Relaxed structures: Fm-3m Au(100) on P-43m Cu3TaTe4(100)

8 cells of Au(100) on 2 of Cu3TaTe4(100), with [011] along [001]; the film is strained by +1.6% and +1.6% in the plane and −2.9% along its normal. The learned potential PET-MAD placed the film on the substrate, for up to three pairs of terminations. DFT then relaxed up to 6 Å on each side of the interface, with the rest of the substrate held and the rest of the film rigid, and the same atoms of each slab alone.

The interface (Au48Cu24Ta8Te32), relaxed in r2SCAN+rVV10:
112
Lattice="0 5.9073 0 -11.8146 0 0 0 0 48" pbc="T T F"
Cu -2.958 2.953 6.718
Te -10.353 1.448 7.74
Te -7.371 4.463 7.746
Te -4.544 1.391 7.79
Te -1.373 4.515 7.789
Cu -11.797 2.9 9.307
Ta -8.864 2.954 9.281
Cu -5.928 3.001 9.309
Ta -2.958 2.953 9.348
Cu -8.869 5.906 9.296
Cu -2.961 5.907 9.309
Te -7.33 1.423 10.835
Te -1.429 1.41 10.848
Te -10.402 4.48 10.838
Te -4.487 4.492 10.851
Cu -8.861 2.954 12.258
Cu -2.954 2.954 12.258
Te -10.391 1.424 13.681
Te -4.484 1.424 13.681
Te -7.331 4.484 13.681
Te -1.424 4.484 13.681
Cu -8.861 0 15.211
Cu -2.954 0 15.211
Ta -8.861 2.954 15.211
Cu -5.907 2.954 15.211
Ta -2.954 2.954 15.211
Cu 0 2.954 15.211
Te -7.331 1.424 16.741
Te -1.424 1.424 16.741
Te -10.391 4.484 16.741
Te -4.484 4.484 16.741
Cu -8.861 2.954 18.165
Cu -2.954 2.954 18.165
Te -10.391 1.424 19.589
Te -4.484 1.424 19.589
Te -7.331 4.484 19.589
Te -1.424 4.484 19.589
Cu -8.861 0 21.119
Cu -2.954 0 21.119
Ta -8.861 2.954 21.119
Cu -5.907 2.954 21.119
Ta -2.954 2.954 21.119
Cu 0 2.954 21.119
Te -7.331 1.424 22.648
Te -1.424 1.424 22.648
Te -10.391 4.484 22.648
Te -4.484 4.484 22.648
Cu -8.861 2.954 24.072
Cu -2.954 2.954 24.072
Te -10.403 1.417 25.457
Te -4.479 1.412 25.485
Te -7.314 4.483 25.458
Te -1.423 4.489 25.486
Ta -8.858 2.949 26.971
Cu -0.011 2.93 26.99
Cu -5.889 2.969 26.99
Ta -2.952 2.95 27.019
Cu -8.859 5.902 26.955
Cu -2.951 5.904 27.024
Te -7.294 1.382 28.466
Te -1.425 1.426 28.541
Te -10.421 4.514 28.47
Te -4.478 4.474 28.542
Cu -8.862 2.94 29.817
Au -7.333 1.433 31.326
Au -1.503 1.47 31.283
Au -10.387 4.44 31.33
Au -4.4 4.399 31.282
Au -10.376 1.435 31.352
Au -4.427 1.447 31.351
Au -7.341 4.439 31.351
Au -1.477 4.424 31.351
Au -8.859 2.936 33.305
Au -5.889 2.941 33.32
Au -2.952 2.935 33.307
Au -0.016 2.93 33.322
Au -8.858 5.89 33.327
Au -5.892 5.887 33.321
Au -2.952 5.889 33.31
Au -0.013 5.893 33.322
Au -10.341 1.462 35.322
Au -7.381 1.462 35.303
Au -4.423 1.458 35.33
Au -1.481 1.458 35.307
Au -10.338 4.41 35.303
Au -7.378 4.41 35.322
Au -4.425 4.413 35.306
Au -1.483 4.414 35.33
Au -8.861 2.935 37.313
Au -5.907 2.935 37.313
Au -2.953 2.935 37.313
Au 0 2.935 37.313
Au -8.861 5.889 37.313
Au -5.907 5.889 37.313
Au -2.953 5.889 37.313
Au 0 5.889 37.313
Au -10.34 1.452 39.326
Au -7.386 1.452 39.326
Au -4.432 1.452 39.326
Au -1.479 1.452 39.326
Au -10.34 4.406 39.326
Au -7.386 4.406 39.326
Au -4.432 4.406 39.326
Au -1.479 4.406 39.326
Au -8.861 2.93 41.298
Au -5.907 2.93 41.298
Au -2.954 2.93 41.298
Au 0 2.93 41.298
Au -8.861 5.884 41.298
Au -5.907 5.884 41.298
Au -2.954 5.884 41.298
Au 0 5.884 41.298

The strained slab of Fm-3m Au(100) alone (Au48), relaxed in r2SCAN+rVV10:
48
Lattice="0 5.9073 0 -11.8146 0 0 0 0 23.04" pbc="T T F"
Au -10.334 1.459 6.535
Au -7.374 1.459 6.535
Au -4.42 1.46 6.534
Au -1.472 1.457 6.536
Au -10.334 4.413 6.536
Au -7.373 4.413 6.535
Au -4.42 4.413 6.536
Au -1.471 4.41 6.535
Au -8.858 2.934 8.505
Au -5.904 2.935 8.511
Au -2.952 2.935 8.515
Au 0.001 2.935 8.512
Au -8.858 5.888 8.507
Au -5.903 5.888 8.513
Au -2.951 5.89 8.513
Au 0 5.888 8.514
Au -10.336 1.461 10.52
Au -7.387 1.459 10.519
Au -4.433 1.46 10.522
Au -1.476 1.458 10.522
Au -10.337 4.413 10.518
Au -7.388 4.412 10.52
Au -4.431 4.413 10.521
Au -1.476 4.411 10.523
Au -8.863 2.936 12.521
Au -5.909 2.936 12.521
Au -2.956 2.936 12.521
Au -0.002 2.936 12.521
Au -8.863 5.889 12.521
Au -5.909 5.889 12.521
Au -2.956 5.889 12.521
Au -0.002 5.889 12.521
Au -10.342 1.453 14.534
Au -7.388 1.453 14.534
Au -4.435 1.453 14.534
Au -1.481 1.453 14.534
Au -10.342 4.407 14.534
Au -7.388 4.407 14.534
Au -4.435 4.407 14.534
Au -1.481 4.407 14.534
Au -8.863 2.931 16.506
Au -5.91 2.931 16.506
Au -2.956 2.931 16.506
Au -0.002 2.931 16.506
Au -8.863 5.885 16.506
Au -5.91 5.885 16.506
Au -2.956 5.885 16.506
Au -0.002 5.885 16.506
